Relaxed point defects in InNaP2S6 (R3)

Each is one defect in a periodic cell, named by the atoms that it adds and removes. Nearby atoms may have rearranged, and its site needn't be the most stable one. Unless it was free, the lattice is the bulk crystal's, which may come from another functional.

In in place of one Na atom (In11Na9P20S60, charge +2), relaxed in r2SCAN+rVV10:
100
Lattice="-6.2399 10.8078 0 3.1199 -1.8013 13.1288 9.3598 9.0065 -6.5644" pbc="T T T"
S 7.27 8.918 -4.93
S 7.357 12.606 -4.937
S 4.216 14.249 -4.871
S 4.315 18.058 -4.855
S 1.88 3.689 -1.711
S 5.125 5.188 -1.702
S 2.28 7.223 -1.692
S 8.517 7.254 -1.7
S -1.167 9.141 -1.7
S 5.072 9.129 -1.692
S 2.04 10.589 -1.709
S 8.273 10.615 -1.693
S -0.831 12.64 -1.695
S 5.393 12.649 -1.688
S 1.941 14.556 -1.693
S 5.149 16.014 -1.691
P 3.134 8.984 -1.122
P 9.368 9.004 -1.127
P 0.003 14.401 -1.122
P 6.242 14.403 -1.122
In 3.144 5.408 0.031
In -3.102 5.526 0.033
Na 0.038 7.222 -0.046
Na 6.241 7.195 -0.031
In -6.114 10.741 0.038
In 0.033 10.818 0.025
In 6.251 10.804 0.022
Na -3.081 12.619 -0.04
Na 3.119 12.603 -0.028
In 3.131 16.208 0.023
P 0.006 3.554 1.108
P -3.096 9.015 1.116
P 3.122 9 1.112
P 9.37 9.001 1.106
P -0.002 14.414 1.113
P 6.248 14.405 1.111
S 0.898 1.838 1.689
S 4.286 3.698 1.69
S 0.978 5.201 1.713
S 7.293 5.239 1.687
S -2.185 7.292 1.705
S 3.989 7.261 1.705
S 10.257 7.271 1.685
S 1.179 9.107 1.689
S 7.43 9.102 1.69
S -2.063 10.644 1.697
S 4.184 10.626 1.687
S 0.88 12.686 1.704
S 7.139 12.675 1.688
S 4.309 14.504 1.695
S 1.952 0.139 4.864
S 2.285 3.642 4.866
S -1.178 5.54 4.861
S 5.074 5.507 4.864
S 2.039 7.006 4.867
S 5.404 9.023 4.881
S -0.802 9.064 4.865
S 8.252 10.859 4.945
S 1.979 10.982 4.869
S -1.076 12.42 4.873
S 5.221 12.395 4.865
S 2.293 14.52 4.853
S 5.107 16.371 4.879
S 8.323 7.106 4.95
P 3.116 5.393 5.442
P 0.024 10.819 5.445
P 9.418 5.415 5.451
P 6.243 10.762 5.456
Na 0.008 3.6 6.525
Na 6.249 3.567 6.536
Na -3.102 9.008 6.52
Na 3.102 9.005 6.524
In 9.367 8.996 6.543
Na 6.242 14.397 6.534
In 3.122 1.787 6.582
In 6.125 7.124 6.596
In -0.002 7.196 6.584
In 3.123 12.595 6.599
P 3.118 5.384 7.678
P 9.34 5.408 7.673
P 0.032 10.802 7.68
P 6.287 10.825 7.677
S -2.054 7.036 8.247
S 7.236 9.055 8.193
S 1.071 1.626 8.253
S 4.018 3.669 8.259
S 1.184 5.493 8.257
S 7.413 5.5 8.253
S 4.153 7.045 8.27
S 0.907 9.073 8.259
S -1.908 10.912 8.257
S 4.37 10.86 8.285
S 1.1 12.441 8.27
S 4.041 14.538 8.275
S 2 3.418 11.443
S -0.869 5.466 11.428
S -1.059 8.825 11.427
S 2.16 0.027 11.512
P 3.088 1.817 12.016
P 0.026 7.203 12.007

One Na vacancy (In10Na9P20S60, charge -1), relaxed in r2SCAN+rVV10:
99
Lattice="-6.2399 10.8078 0 3.1199 -1.8013 13.1288 9.3598 9.0065 -6.5644" pbc="T T T"
S 7.234 8.884 -4.875
S 7.414 12.634 -4.869
S 4.167 14.256 -4.882
S 4.277 18.13 -4.874
S 1.934 3.732 -1.674
S 5.138 5.21 -1.68
S 2.26 7.253 -1.681
S 8.509 7.256 -1.682
S -1.197 9.146 -1.684
S 5.054 9.147 -1.687
S 2.017 10.614 -1.677
S 8.265 10.619 -1.684
S -0.851 12.655 -1.686
S 5.389 12.657 -1.686
S 1.937 14.553 -1.685
S 5.144 16.019 -1.684
P 3.112 9.002 -1.116
P 9.36 9.009 -1.118
P -0.007 14.408 -1.118
P 6.24 14.409 -1.119
In 3.088 5.381 0.03
Na -0.038 7.197 -0.019
Na 6.228 7.198 -0.028
In -0.029 10.785 0.029
In 6.238 10.804 0.027
Na -3.139 12.58 -0.034
Na 3.111 12.604 -0.027
In 3.118 16.21 0.031
P -0.023 3.587 1.12
P -3.148 8.983 1.115
P 3.116 8.995 1.115
P 9.361 9.009 1.113
P -0.005 14.402 1.113
P 6.245 14.409 1.112
S 0.891 1.868 1.691
S 4.296 3.684 1.693
S 1.041 5.233 1.687
S 7.293 5.227 1.692
S -2.271 7.25 1.683
S 4.004 7.267 1.688
S 10.253 7.281 1.689
S 1.178 9.094 1.696
S 7.418 9.097 1.689
S -2.078 10.62 1.692
S 4.173 10.63 1.688
S 0.881 12.671 1.685
S 7.134 12.68 1.687
S 4.304 14.503 1.692
S 1.941 0.155 4.881
S 2.292 3.663 4.882
S -1.18 5.549 4.875
S 5.084 5.578 4.881
S 2.033 7.016 4.876
S 8.326 7.052 4.869
S -0.841 9.057 4.881
S 5.388 9.055 4.888
S 8.187 10.877 4.881
S 1.945 10.955 4.879
S -1.095 12.418 4.877
S 5.16 12.421 4.879
S 2.271 14.465 4.888
S 5.065 16.352 4.885
P 3.153 5.418 5.445
P 9.358 5.425 5.446
P 0.008 10.813 5.448
P 6.259 10.802 5.448
Na 0.013 3.614 6.525
Na 6.24 3.626 6.526
Na -3.112 9.015 6.526
Na 3.13 9.007 6.537
Na 6.26 14.426 6.525
In 3.129 1.819 6.601
In 0.018 7.207 6.592
In 6.375 7.285 6.588
In 12.368 7.264 6.597
In 9.354 12.472 6.594
In 3.148 12.632 6.594
P 3.148 5.43 7.676
P 9.363 5.431 7.679
P 0.004 10.819 7.679
P 6.25 10.805 7.68
S 7.415 5.504 8.248
S -2.063 7.037 8.25
S 4.212 7.048 8.244
S 4.296 10.907 8.247
S 1.049 1.638 8.255
S 4.015 3.688 8.261
S 1.199 5.509 8.251
S 0.888 9.088 8.259
S 7.179 9.12 8.264
S -1.94 10.909 8.255
S 1.051 12.453 8.253
S 4.016 14.501 8.256
S 2.208 0.072 11.447
S -0.831 5.418 11.447
S 2.026 3.409 11.455
S -1.128 8.795 11.455
P 3.097 1.78 12.017
P -0.029 7.188 12.012
